Relaxed structures: Ir(111) on Sn-ended CaSnO3(010) (orthorhombic perovskite structure)

The metal film is strained to fit the substrate, and the learned potential PET-MAD placed it. DFT then relaxed the substrate's upper half and the film's two nearest planes, with the rest of the film rigid.

The strained film alone (56 Ir atoms), relaxed in r2SCAN+rVV10:
56
Lattice="5.4976 0 0 0 17.0109 0 0 0 33.8589" pbc="T T F"
Ir 1.322 1.013 21.801
Ir 4.059 0.97 21.807
Ir 0.086 3.414 21.786
Ir 2.816 3.379 21.79
Ir 1.646 5.811 21.796
Ir 4.417 5.849 21.796
Ir 0.484 8.266 21.801
Ir 3.237 8.264 21.798
Ir 2.044 10.672 21.801
Ir 4.812 10.704 21.797
Ir 0.904 13.129 21.804
Ir 3.651 13.149 21.798
Ir 5.155 15.506 21.793
Ir 2.434 15.563 21.794
Ir 2.682 1.805 23.943
Ir 5.428 1.809 23.936
Ir 1.482 4.232 23.939
Ir 4.229 4.232 23.929
Ir 0.303 6.667 23.943
Ir 3.052 6.656 23.932
Ir 1.883 9.088 23.943
Ir 4.629 9.099 23.938
Ir 0.709 11.524 23.939
Ir 3.456 11.528 23.934
Ir 2.278 13.959 23.938
Ir 5.026 13.953 23.945
Ir 1.087 16.383 23.928
Ir 3.84 16.381 23.939
Ir 2.499 0.198 26.073
Ir 5.248 0.198 26.073
Ir 1.321 2.628 26.073
Ir 4.07 2.628 26.073
Ir 0.143 5.058 26.073
Ir 2.892 5.058 26.073
Ir 1.714 7.488 26.073
Ir 4.462 7.488 26.073
Ir 0.535 9.918 26.073
Ir 3.284 9.918 26.073
Ir 2.106 12.348 26.073
Ir 4.855 12.348 26.073
Ir 0.928 14.778 26.073
Ir 3.677 14.778 26.073
Ir 1.19 1.008 28.287
Ir 3.939 1.008 28.287
Ir 0.012 3.438 28.287
Ir 2.761 3.438 28.287
Ir 1.583 5.868 28.287
Ir 4.331 5.868 28.287
Ir 0.405 8.298 28.287
Ir 3.153 8.298 28.287
Ir 1.975 10.728 28.287
Ir 4.724 10.728 28.287
Ir 0.797 13.158 28.287
Ir 3.546 13.158 28.287
Ir 2.368 15.589 28.287
Ir 5.117 15.589 28.287

The substrate's slab alone (24 Ca, 72 O and 24 Sn atoms), relaxed in r2SCAN+rVV10:
120
Lattice="5.4976 0 0 0 17.0109 0 0 0 33.8589" pbc="T T F"
O 3.223 2.606 5.5
O 5.018 5.441 5.5
O 3.223 8.276 5.5
O 5.018 11.111 5.5
O 3.223 13.946 5.5
O 5.018 16.782 5.5
Ca 2.871 0.36 5.681
Ca 5.37 3.195 5.681
Ca 2.871 6.03 5.681
Ca 5.37 8.865 5.681
Ca 2.871 11.7 5.681
Ca 5.37 14.535 5.681
O 1.03 1.754 7.066
O 1.713 4.588 7.065
O 1.03 7.424 7.066
O 1.713 10.258 7.065
O 1.03 13.094 7.066
O 1.713 15.929 7.065
Sn 0.014 0.015 7.451
Sn 2.73 2.85 7.451
Sn 0.014 5.686 7.451
Sn 2.73 8.521 7.451
Sn 0.014 11.356 7.451
Sn 2.73 14.191 7.451
O 3.796 1.109 7.883
O 4.446 3.944 7.883
O 3.796 6.779 7.883
O 4.446 9.614 7.883
O 3.796 12.45 7.883
O 4.446 15.285 7.883
O 0.565 0.222 9.436
Ca 5.422 2.525 9.439
O 2.181 3.057 9.436
Ca 2.822 5.36 9.44
O 0.565 5.892 9.436
Ca 5.422 8.195 9.439
O 2.181 8.728 9.436
Ca 2.822 11.03 9.44
O 0.565 11.563 9.436
Ca 5.422 13.866 9.439
O 2.181 14.398 9.436
Ca 2.822 16.701 9.44
O 3.829 1.135 10.986
O 4.417 3.97 10.986
O 3.829 6.805 10.986
O 4.417 9.64 10.986
O 3.829 12.475 10.986
O 4.417 15.31 10.986
Sn 0.001 0 11.4
Sn 2.747 2.834 11.4
Sn 0.001 5.67 11.4
Sn 2.747 8.505 11.4
Sn 0.001 11.34 11.4
Sn 2.747 14.175 11.4
O 1.084 1.697 11.836
O 1.665 4.532 11.836
O 1.084 7.367 11.836
O 1.665 10.203 11.836
O 1.084 13.038 11.836
O 1.665 15.873 11.836
Ca 2.662 0.31 13.371
O 3.331 2.618 13.373
Ca 0.086 3.145 13.371
O 4.914 5.453 13.373
Ca 2.662 5.98 13.371
O 3.331 8.288 13.373
Ca 0.086 8.815 13.371
O 4.914 11.123 13.373
Ca 2.662 11.65 13.371
O 3.331 13.959 13.373
Ca 0.086 14.486 13.371
O 4.914 16.794 13.373
O 1.1 1.687 14.891
O 1.647 4.522 14.891
O 1.1 7.357 14.891
O 1.647 10.193 14.891
O 1.1 13.028 14.891
O 1.647 15.863 14.891
Sn 5.495 0.011 15.334
Sn 2.749 2.846 15.334
Sn 5.495 5.681 15.334
Sn 2.749 8.516 15.334
Sn 5.495 11.352 15.334
Sn 2.749 14.187 15.334
O 3.848 1.164 15.812
O 4.397 3.999 15.812
O 3.848 6.835 15.812
O 4.397 9.67 15.812
O 3.848 12.505 15.812
O 4.397 15.34 15.812
O 0.584 0.219 17.296
O 2.163 3.054 17.295
O 0.584 5.889 17.296
O 2.163 8.724 17.295
O 0.584 11.559 17.296
O 2.163 14.394 17.295
Ca 5.382 2.551 17.385
Ca 2.862 5.387 17.385
Ca 5.382 8.222 17.385
Ca 2.862 11.057 17.385
Ca 5.382 13.892 17.385
Ca 2.862 16.727 17.385
O 3.921 1.233 18.922
O 4.323 4.069 18.922
O 3.921 6.904 18.922
O 4.323 9.739 18.922
O 3.921 12.574 18.922
O 4.323 15.409 18.922
Sn 2.651 2.81 19.245
Sn 0.096 5.645 19.245
Sn 2.651 8.48 19.245
Sn 0.096 11.316 19.245
Sn 2.651 14.151 19.245
Sn 0.096 16.986 19.245
O 1.017 1.729 19.672
O 1.729 4.564 19.672
O 1.017 7.4 19.672
O 1.729 10.235 19.672
O 1.017 13.07 19.672
O 1.729 15.905 19.672

The strained film alone (56 Ir atoms), relaxed in r2SCAN+rVV10:
56
Lattice="5.4976 0 0 0 17.0109 0 0 0 33.8589" pbc="T T F"
Ir 1.51 0.451 22.084
Ir 4.259 0.451 22.084
Ir 0.332 2.881 22.084
Ir 3.081 2.881 22.084
Ir 1.903 5.312 22.084
Ir 4.651 5.312 22.084
Ir 0.725 7.742 22.084
Ir 3.473 7.742 22.084
Ir 2.295 10.172 22.084
Ir 5.044 10.172 22.084
Ir 1.117 12.602 22.084
Ir 3.866 12.602 22.084
Ir 2.688 15.032 22.084
Ir 5.437 15.032 22.084
Ir 0.153 1.28 24.224
Ir 2.901 1.28 24.224
Ir 1.723 3.711 24.224
Ir 4.472 3.711 24.224
Ir 0.545 6.141 24.224
Ir 3.294 6.141 24.224
Ir 2.116 8.571 24.224
Ir 4.865 8.571 24.224
Ir 0.938 11.001 24.224
Ir 3.687 11.001 24.224
Ir 2.509 13.431 24.224
Ir 5.257 13.431 24.224
Ir 1.331 15.861 24.224
Ir 4.079 15.861 24.224
Ir 1.555 2.104 26.361
Ir 4.304 2.104 26.361
Ir 0.377 4.534 26.361
Ir 3.126 4.534 26.361
Ir 1.948 6.964 26.361
Ir 4.697 6.964 26.361
Ir 0.77 9.395 26.361
Ir 3.519 9.395 26.361
Ir 2.341 11.825 26.361
Ir 5.09 11.825 26.361
Ir 1.163 14.255 26.361
Ir 3.912 14.255 26.361
Ir 2.733 16.685 26.361
Ir 5.482 16.685 26.361
Ir 1.424 0.484 28.575
Ir 4.173 0.484 28.575
Ir 0.246 2.914 28.575
Ir 2.995 2.914 28.575
Ir 1.817 5.344 28.575
Ir 4.566 5.344 28.575
Ir 0.639 7.774 28.575
Ir 3.388 7.774 28.575
Ir 2.21 10.205 28.575
Ir 4.959 10.205 28.575
Ir 1.032 12.635 28.575
Ir 3.781 12.635 28.575
Ir 2.603 15.065 28.575
Ir 5.351 15.065 28.575
